Relaxed point defects in CsSmMgSe3 (Cmcm)

Each is one defect in a periodic cell, named by the atoms that it adds and removes. Nearby atoms may have rearranged, and its site needn't be the most stable one. Unless it was free, the lattice is the bulk crystal's, which may come from another functional.

Mg in place of one Se atom (Cs8Mg9Se23Sm8, charge +2), loosely relaxed in r2SCAN:
48
Lattice="6.4762 8.023 0 4.3175 0 11.3708 10.7937 -8.023 0" pbc="T T T"
Sm 10.793 -7.875 0.041
Sm 4.26 0.094 0.031
Sm 13.045 0.374 0.027
Mg 12.503 -2.963 0.212
Se 15 -1.857 0.566
Se 6.393 -1.826 0.575
Se 8.571 6.273 0.594
Mg 10.915 -0.915 2.653
Mg 6.448 -0.707 2.845
Se 8.721 0.615 2.764
Cs 6.492 3.798 2.812
Cs 10.726 3.797 2.834
Mg 15.044 -0.702 2.851
Mg 2.125 -0.639 2.866
Se 4.305 0.815 2.878
Se 12.909 0.799 2.862
Se 17.192 0.791 2.899
Cs 8.566 -4.264 3.155
Cs 12.972 -4.367 3.502
Se 10.79 -1.93 5.007
Se 15.065 -1.931 5.045
Se 8.61 6.097 5.034
Se 6.447 -1.931 5.056
Sm 8.626 -0.036 5.643
Sm 4.321 -0.062 5.712
Sm 17.215 -0.096 5.733
Sm 12.894 -0.009 5.71
Se 6.459 1.897 6.222
Se 10.763 1.877 6.269
Se 12.872 -6.255 6.398
Se 15.101 1.818 6.393
Cs 14.965 -3.851 8.087
Cs 8.705 4.233 8.212
Cs 10.672 -3.775 8.516
Mg 10.716 0.691 8.489
Mg 6.451 0.86 8.521
Cs 12.937 4.239 8.469
Se 12.87 -0.838 8.569
Se 4.37 -0.735 8.607
Se 8.535 -0.7 8.556
Mg 15.058 0.587 8.59
Mg 19.415 0.582 8.598
Se 17.222 -0.9 8.703
Se 12.998 -5.954 10.689
Se 10.711 2.006 10.685
Se 15.027 1.861 10.782
Se 6.407 2.244 10.764
Sm 12.713 0.17 11.31

Mg in place of one Se atom (Cs8Mg9Se23Sm8, charge +4), relaxed in r2SCAN:
48
Lattice="6.4762 8.023 0 4.3175 0 11.3708 10.7937 -8.023 0" pbc="T T T"
Sm 4.424 -0.027 0.027
Sm 8.542 -0.049 0.036
Sm 12.89 -0.062 0.079
Se 10.81 -2.161 0.699
Se 6.418 -1.952 0.708
Se 15.119 -1.966 0.672
Se 8.659 6.075 0.659
Mg 14.763 -0.895 2.845
Cs 6.571 3.742 2.841
Mg 2.579 -0.968 2.866
Mg 6.482 -0.702 2.909
Se 8.672 0.689 2.866
Se 12.856 0.729 2.87
Se 4.333 0.844 2.855
Cs 10.79 3.669 2.909
Mg 10.743 -0.841 2.96
Cs 13.067 -4.236 3.307
Cs 8.439 -4.185 3.365
Se 15.252 -1.828 5.013
Se 6.406 -1.886 5.137
Se 8.571 6.173 5.076
Se 10.812 -1.969 5.192
Sm 4.338 0.045 5.685
Sm 8.631 -0.018 5.737
Sm 12.92 0.003 5.787
Sm 17.303 -0.022 5.991
Se 6.469 1.923 6.338
Se 12.921 -6.1 6.417
Se 10.808 1.876 6.351
Se 15.151 1.861 6.407
Cs 15.124 -3.696 7.878
Cs 8.686 4.137 8.448
Mg 6.439 0.73 8.545
Cs 12.977 4.16 8.492
Se 10.787 7.172 8.509
Se 12.958 -0.872 8.583
Se 8.559 -0.748 8.605
Mg 10.791 0.64 8.554
Mg 15.082 0.63 8.624
Mg 19.492 0.729 8.626
Cs 10.698 -3.789 8.668
Se 17.348 -0.83 8.669
Se 10.813 1.87 10.774
Se 15.116 1.764 10.865
Se 6.28 1.945 10.885
Se 13.098 -6.121 10.964
Sm 10.82 7.685 11.207
Mg 15.09 -4.58 11.324

Mg in place of one Se atom (Cs8Mg9Se23Sm8, charge -2), relaxed in r2SCAN:
48
Lattice="6.4762 8.023 0 4.3175 0 11.3708 10.7937 -8.023 0" pbc="T T T"
Sm 10.72 -7.958 0.014
Sm 12.766 -0.052 0.037
Sm 8.789 0.022 0.022
Mg 10.875 -2.487 0.153
Se 8.63 6.157 0.644
Se 6.563 -1.892 0.676
Se 15.121 -1.892 0.681
Mg 10.799 -0.677 2.663
Cs 10.815 3.827 2.739
Cs 6.48 3.858 2.738
Mg 2.145 -0.623 2.837
Mg 15.089 -0.584 2.83
Se 10.796 -7.157 2.867
Mg 6.513 -0.619 2.852
Se 4.33 0.828 2.85
Se 8.599 0.903 2.885
Se 12.977 0.895 2.885
Cs 13.035 -4.226 3.032
Cs 8.618 -4.234 3.143
Se 6.483 -1.893 5.05
Se 10.791 -1.851 4.984
Se 15.104 -1.879 5
Se 8.64 6.106 5.006
Sm 8.68 0.03 5.647
Sm 4.321 -0.043 5.69
Sm 12.907 0.046 5.684
Sm 17.252 -0.029 5.739
Se 12.946 -6.158 6.304
Se 6.463 1.865 6.349
Se 10.76 1.968 6.348
Se 15.128 1.819 6.483
Cs 15.062 -3.812 8.031
Se 17.341 -0.899 8.501
Se 8.641 -0.849 8.524
Se 12.854 -0.847 8.486
Mg 6.481 0.607 8.546
Mg 19.403 0.642 8.537
Mg 10.785 0.66 8.522
Se 10.781 7.181 8.538
Cs 12.961 4.147 8.606
Cs 10.791 -3.862 8.659
Mg 15.102 0.456 8.692
Cs 8.597 4.178 8.669
Se 12.898 -6.114 10.706
Se 6.496 1.861 10.733
Se 10.807 1.921 10.711
Se 15.11 2.061 10.671
Sm 8.671 -0.002 11.368

Mg in place of one Se atom (Cs8Mg9Se23Sm8, charge +3, atomic moments summing to 0.2 μB), loosely relaxed in r2SCAN:
48
Lattice="6.4762 8.023 0 4.3175 0 11.3708 10.7937 -8.023 0" pbc="T T T"
Sm 10.783 -7.846 0.024
Sm 4.302 0.121 0.036
Sm 13.069 0.362 0.094
Se 15.064 -1.874 0.612
Se 6.397 -1.798 0.612
Se 8.579 6.338 0.561
Mg 2.124 -0.611 2.847
Se 8.625 0.747 2.805
Cs 6.487 3.831 2.826
Cs 10.742 3.851 2.805
Mg 6.404 -0.668 2.875
Mg 15.042 -0.732 2.898
Mg 10.8 -0.585 2.929
Se 12.943 0.804 2.914
Se 17.163 0.783 2.895
Se 4.274 0.869 2.87
Cs 8.542 -4.256 3.258
Cs 12.881 -4.34 3.386
Se 10.747 -1.933 5.037
Se 8.622 6.078 4.979
Se 15.052 -1.995 5.056
Se 6.407 -1.909 5.072
Sm 17.221 -0.156 5.699
Sm 4.269 -0.022 5.702
Sm 8.571 -0.021 5.7
Sm 12.932 -0.07 5.799
Se 10.812 1.837 6.243
Se 6.424 1.927 6.212
Se 12.785 -6.275 6.416
Se 15.135 1.735 6.484
Cs 8.842 4.178 7.965
Cs 14.838 -3.931 8.069
Mg 10.72 0.693 8.487
Mg 6.442 0.871 8.489
Cs 12.97 4.243 8.506
Cs 10.629 -3.801 8.562
Se 12.846 -0.88 8.641
Se 4.371 -0.725 8.609
Se 8.524 -0.678 8.573
Mg 19.385 0.519 8.594
Mg 15.074 0.459 8.651
Se 17.232 -1.106 8.832
Se 10.703 2.073 10.645
Se 12.957 -5.98 10.667
Se 6.427 2.325 10.692
Se 15.05 1.79 10.813
Mg 17.375 -3.072 10.929
Sm 12.651 0.234 11.34

Mg in place of one Se atom (Cs8Mg9Se23Sm8, charge +1, atomic moments summing to 0.4 μB), relaxed in r2SCAN:
48
Lattice="6.4762 8.023 0 4.3175 0 11.3708 10.7937 -8.023 0" pbc="T T T"
Sm 10.776 -7.969 0.022
Sm 4.272 0.025 0.027
Sm 12.978 0.249 0.027
Mg 12.332 -3.046 0.109
Se 6.46 -1.863 0.627
Se 14.99 -1.885 0.634
Se 8.581 6.186 0.637
Mg 10.838 -0.777 2.615
Se 8.628 0.784 2.826
Cs 6.456 3.814 2.807
Mg 6.454 -0.659 2.856
Mg 2.122 -0.645 2.868
Mg 15.054 -0.641 2.856
Se 4.29 0.816 2.872
Se 17.222 0.817 2.877
Se 12.937 0.873 2.872
Cs 10.746 3.829 2.855
Cs 8.594 -4.211 3.04
Cs 12.98 -4.312 3.444
Se 10.783 -1.873 4.958
Se 6.459 -1.91 5.058
Se 15.069 -1.882 5.051
Se 8.596 6.109 5.05
Sm 8.636 -0.002 5.642
Sm 4.312 -0.056 5.704
Sm 12.886 0.034 5.68
Sm 17.226 -0.038 5.728
Se 6.443 1.885 6.279
Se 10.761 1.909 6.331
Se 12.909 -6.2 6.377
Se 15.096 1.872 6.37
Cs 15.001 -3.833 8.086
Cs 8.642 4.218 8.308
Cs 10.719 -3.797 8.535
Se 8.576 -0.769 8.546
Mg 6.451 0.74 8.53
Mg 10.743 0.66 8.523
Cs 12.931 4.215 8.495
Se 12.902 -0.828 8.565
Se 17.241 -0.834 8.611
Mg 15.064 0.622 8.559
Mg 19.419 0.615 8.579
Se 10.805 7.219 8.576
Se 12.977 -6.035 10.726
Se 10.741 1.943 10.728
Se 15.044 1.899 10.745
Se 6.434 2.04 10.759
Sm 12.817 0.115 11.367

Mg in place of one Se atom (Cs8Mg9Se23Sm8, charge -1, atomic moments summing to 0.3 μB), loosely relaxed in r2SCAN:
48
Lattice="6.4762 8.023 0 4.3175 0 11.3708 10.7937 -8.023 0" pbc="T T T"
Sm 10.754 -7.986 0.006
Sm 4.341 -0.019 -0.001
Sm 8.777 0.004 0.022
Sm 12.797 -0.017 0.027
Mg 10.833 -2.577 0.189
Se 8.622 6.136 0.643
Se 6.563 -1.893 0.674
Se 15.055 -1.878 0.664
Mg 10.791 -0.672 2.694
Mg 2.15 -0.634 2.837
Mg 15.079 -0.576 2.825
Se 4.329 0.816 2.848
Cs 6.47 3.849 2.753
Cs 10.809 3.84 2.777
Se 10.797 -7.17 2.852
Mg 6.517 -0.624 2.856
Se 8.608 0.901 2.88
Se 12.961 0.903 2.879
Cs 13.013 -4.232 3.07
Cs 8.621 -4.227 3.175
Se 15.098 -1.867 4.991
Se 10.798 -1.841 5.007
Se 8.629 6.114 5.019
Se 6.491 -1.888 5.057
Sm 4.328 -0.047 5.688
Sm 8.673 0.043 5.651
Sm 17.253 -0.021 5.714
Sm 12.915 0.059 5.673
Se 12.953 -6.161 6.305
Se 6.461 1.872 6.344
Se 15.134 1.863 6.43
Se 10.772 1.959 6.359
Cs 15.081 -3.815 7.992
Se 17.318 -0.86 8.498
Se 8.643 -0.838 8.53
Se 12.894 -0.838 8.493
Mg 6.478 0.617 8.54
Mg 19.417 0.645 8.538
Mg 10.797 0.65 8.531
Se 10.783 7.176 8.54
Cs 10.803 -3.84 8.642
Mg 15.103 0.526 8.613
Cs 12.964 4.17 8.571
Cs 8.597 4.178 8.663
Se 12.908 -6.143 10.734
Se 6.484 1.865 10.738
Se 15.112 2.01 10.679
Se 10.824 1.87 10.751

Mg in place of one Cs atom (Cs7Mg9Se24Sm8, charge +1), relaxed in r2SCAN:
48
Lattice="6.4762 8.023 0 4.3175 0 11.3708 10.7937 -8.023 0" pbc="T T T"
Sm 12.941 -0.139 0.008
Se 10.743 -2.013 0.648
Se 15.168 -2.008 0.617
Se 6.268 -1.901 0.891
Se 8.827 6.143 0.874
Cs 8.368 -4.264 2.848
Cs 12.888 -4.174 2.841
Mg 4.328 -2.15 2.842
Mg 15.094 -0.774 2.831
Mg 10.784 -0.748 2.844
Mg 2.046 -0.286 2.829
Mg 6.63 -0.302 2.835
Se 12.947 0.664 2.838
Se 8.805 0.926 2.842
Se 17.114 0.887 2.838
Se 4.336 0.965 2.84
Cs 6.676 3.856 2.829
Se 6.287 -1.872 4.807
Se 8.85 6.143 4.786
Se 15.154 -2.019 5.036
Se 10.712 -1.995 5.05
Sm 12.935 -0.15 5.668
Sm 17.228 -0.1 5.681
Sm 8.701 -0.005 5.687
Sm 4.333 0.127 5.718
Se 12.88 -6.203 6.329
Se 15.101 1.73 6.321
Se 10.834 1.786 6.347
Se 6.537 1.878 6.334
Cs 10.742 -3.951 8.487
Se 17.295 -0.993 8.49
Se 8.62 -0.888 8.543
Mg 10.831 0.527 8.524
Mg 15.113 0.461 8.511
Mg 19.399 0.536 8.52
Mg 6.484 0.601 8.524
Cs 12.985 4.079 8.485
Se 10.816 7.137 8.508
Cs 15.085 -3.931 8.573
Se 12.937 -0.993 8.553
Cs 8.695 4.103 8.552
Se 12.927 -6.246 10.717
Se 15.133 1.75 10.674
Se 6.429 1.845 10.733
Se 10.863 1.826 10.711
Sm 8.644 0.099 11.332
Sm 13.024 -0.057 11.369
Sm 21.535 -0.052 11.359

Mg in place of one Sm atom (Cs8Mg9Se24Sm7, charge -1), relaxed in r2SCAN:
48
Lattice="6.4762 8.023 0 4.3175 0 11.3708 10.7937 -8.023 0" pbc="T T T"
Sm 4.242 0.002 0.007
Mg 17.266 -0.002 -0.001
Se 6.472 -1.873 0.637
Se 10.807 -1.869 0.643
Se 15.205 -1.823 0.607
Se 8.538 6.194 0.597
Cs 12.981 -4.165 2.749
Se 10.802 -7.118 2.83
Cs 8.647 -4.18 2.773
Mg 2.102 -0.591 2.783
Mg 6.463 -0.61 2.831
Mg 10.801 -0.607 2.833
Mg 15.178 -0.586 2.791
Se 4.31 0.852 2.842
Se 8.632 0.86 2.835
Se 12.961 0.86 2.834
Cs 6.466 3.873 2.774
Cs 10.771 3.88 2.786
Se 6.487 -1.902 5.002
Se 10.8 -1.878 5.02
Se 15.12 -1.866 5
Se 8.616 6.148 4.987
Sm 17.282 0.041 5.639
Sm 4.311 -0.038 5.719
Sm 8.616 -0.001 5.696
Sm 12.974 0.002 5.664
Se 10.793 1.878 6.34
Se 12.974 -6.145 6.373
Se 6.472 1.87 6.363
Se 15.105 1.901 6.36
Se 8.631 -0.856 8.53
Se 12.96 -0.859 8.524
Se 17.283 -0.845 8.519
Mg 10.791 0.609 8.528
Mg 15.128 0.613 8.531
Se 10.789 7.118 8.53
Cs 10.822 -3.877 8.571
Cs 15.128 -3.872 8.595
Mg 6.41 0.587 8.571
Mg 19.493 0.595 8.577
Cs 8.612 4.167 8.607
Cs 12.944 4.183 8.593
Se 10.786 1.868 10.719
Se 15.125 1.877 10.723
Se 13.052 -6.192 10.763
Se 6.388 1.828 10.752
Sm 12.957 0.001 11.365
Sm 17.348 0.002 11.357
